Relaxed surfaces of LiIn2S4 (Fd-3m)

Miller indices refer to the conventional cell with roughly a = 10.7 Å. A slab's termination, or an adsorbate's site, needn't be the most stable one. Unless it was free, the lattice is the bulk crystal's, which may come from another functional.

A (311) slab (16 In, 8 Li and 32 S atoms, net moment 1.4 μB), relaxed in r2SCAN+rVV10 with the first 23 atoms held:
56
Lattice="7.537 0 0 -3.7685 12.4986 0 0 0 26.4412" pbc="T T F"
Li -1.884 11.931 10.835
In 0 3.409 11.237
In 3.768 3.409 11.237
In 1.884 9.658 11.237
Li -1.884 7.386 11.639
S 1.884 5.066 11.958
S 5.653 5.02 12.057
S 0.078 11.339 12.09
S 3.691 11.339 12.09
In 5.653 0.568 12.844
S -0.078 2.296 13.598
S 3.846 2.296 13.598
S 1.884 8.615 13.631
S -1.884 8.569 13.73
Li 1.884 6.249 14.049
In 5.653 3.977 14.451
In 0 10.226 14.451
In 3.768 10.226 14.451
Li 1.884 1.704 14.852
S 1.884 11.884 15.171
S -0.078 5.658 15.304
S 3.846 5.658 15.304
S -1.884 11.837 15.271
S 0.888 1.471 6.354
S 2.881 1.471 6.354
S -1.884 7.776 6.671
S 1.884 9.962 6.882
S 1.884 11.882 7.665
Li 5.653 5.663 7.782
In -0.308 9.205 7.95
In 4.076 9.205 7.95
In 1.884 3.022 8.231
S -1.884 11.028 8.429
S 0.099 4.682 8.719
S 3.67 4.682 8.719
In 1.884 6.224 9.777
Li 1.884 12.208 9.95
S 0.146 8.1 10.137
S 3.623 8.1 10.137
S 1.884 1.817 10.364
S 5.653 1.883 10.429
In -1.884 7.458 15.988
S -0.09 9.03 16.902
S 3.859 9.03 16.902
S 1.884 3.031 17.045
Li 1.884 12.309 17.493
In 0.225 4.973 17.624
In 3.543 4.973 17.624
In -1.884 10.726 17.586
Li 1.884 8.269 17.998
In 1.884 1.154 18.543
S -1.884 6.333 18.683
S 5.653 4.136 18.768
S -0.077 12.144 18.855
S 3.846 12.144 18.855
S 1.884 6.06 19.036

A (110) slab (12 In, 6 Li and 24 S atoms, net moment 2 μB), relaxed in r2SCAN+rVV10:
42
Lattice="7.537 0 0 0 10.6589 0 0 0 25.8005" pbc="T T F"
S 7.172 0.754 6.864
S 6.061 5.153 7.215
In 5.988 2.717 7.488
S 2.937 7.049 7.768
S 1.131 7.609 8.653
S 3.955 2.669 8.913
In 3.978 5.195 9.075
Li 7.523 0.016 9.25
In 0.078 5.264 9.24
S 0.248 2.635 9.342
Li 2.302 2.071 10.584
S 2.056 5.25 10.845
S 5.737 5.24 10.892
In 5.73 2.561 11.034
S 1.859 10.407 11.03
S 5.722 10.649 11.015
In 1.837 7.824 11.155
S 3.79 2.526 12.743
S 3.756 7.931 12.823
Li 1.895 4.048 12.877
Li 5.663 6.534 12.877
S 0.034 7.931 12.931
In 3.818 10.552 12.86
In 7.509 10.552 12.893
S 0 2.526 13.01
In 1.953 7.824 14.598
In 5.596 2.561 14.72
S 1.931 10.407 14.723
S 5.605 10.649 14.738
S 5.59 5.24 14.861
S 1.734 5.25 14.908
Li 1.488 2.071 15.169
S 3.542 2.635 16.411
Li 3.804 0.016 16.504
In 3.712 5.264 16.513
In 7.349 5.195 16.678
S 7.372 2.669 16.84
S 2.659 7.609 17.1
S 0.853 7.049 17.985
In 5.339 2.717 18.265
S 5.266 5.153 18.538
S 4.155 0.754 18.889

A (100) slab (24 In, 12 Li and 48 S atoms, net moment 3.4 μB), relaxed in r2SCAN+rVV10 with the first 24 atoms held:
84
Lattice="7.537 0 0 0 22.6109 0 0 0 25.1085" pbc="T T F"
Li 0 5.653 11.222
Li 0 13.19 11.222
Li 0 20.727 11.222
S 3.768 0.078 12.499
S 3.768 3.691 12.499
S 3.768 7.615 12.499
S 3.768 11.228 12.499
S 3.768 15.151 12.499
S 3.768 18.765 12.499
S 0 0.078 12.609
In 1.884 1.884 12.554
In 5.653 1.884 12.554
S 0 3.691 12.609
S 0 7.615 12.609
In 1.884 9.421 12.554
In 5.653 9.421 12.554
S 0 11.228 12.609
S 0 15.151 12.609
In 1.884 16.958 12.554
In 5.653 16.958 12.554
S 0 18.765 12.609
Li 3.768 5.653 13.887
Li 3.768 13.19 13.887
Li 3.768 20.727 13.887
S 3.768 5.076 6.094
S 3.768 21.296 6.095
S 0 3.77 6.712
S 0 7.456 6.658
S 0 18.919 6.659
S 0 22.605 6.712
S 3.768 0.47 7.134
S 3.768 3.292 7.131
In 1.54 5.592 7.238
In 5.997 5.592 7.238
In 1.541 20.784 7.238
In 5.996 20.784 7.238
Li 0 1.881 8.337
Li 0 8.832 8.594
Li 0 17.537 8.587
S 2.659 13.195 8.831
S 4.878 13.195 8.831
S 2.03 5.676 9.659
S 5.507 5.676 9.659
S 2.027 20.704 9.661
S 5.51 20.704 9.661
S 1.988 9.402 9.8
S 5.549 9.402 9.8
S 1.988 16.985 9.806
S 5.549 16.985 9.806
In 3.768 0.065 9.937
S 1.946 1.884 9.907
S 5.591 1.884 9.907
In 3.768 3.707 9.942
In 3.768 7.531 10.039
In 3.768 11.154 10.04
In 3.768 15.231 10.026
In 3.768 18.858 10.035
In 0 3.745 15.065
In 0 11.513 15.102
In 0 15.016 15.115
In 0 18.82 15.104
In 0 22.593 15.102
In 0 7.644 15.219
S 1.777 9.569 15.216
S 5.76 9.569 15.216
S 1.753 1.877 15.294
S 5.784 1.877 15.294
S 1.775 16.906 15.268
S 5.762 16.906 15.268
S 1.736 5.652 15.39
S 5.801 5.652 15.39
S 1.792 13.307 15.571
S 5.745 13.307 15.571
Li 3.768 15.468 15.837
S 1.558 20.69 15.802
S 5.979 20.69 15.802
Li 3.768 2.381 16.495
Li 3.768 9.09 16.491
In 2.214 5.704 17.807
In 5.323 5.704 17.807
S 0 8.103 17.859
S 3.768 7.538 18.323
S 3.768 3.863 18.397
S 0 6.322 18.92
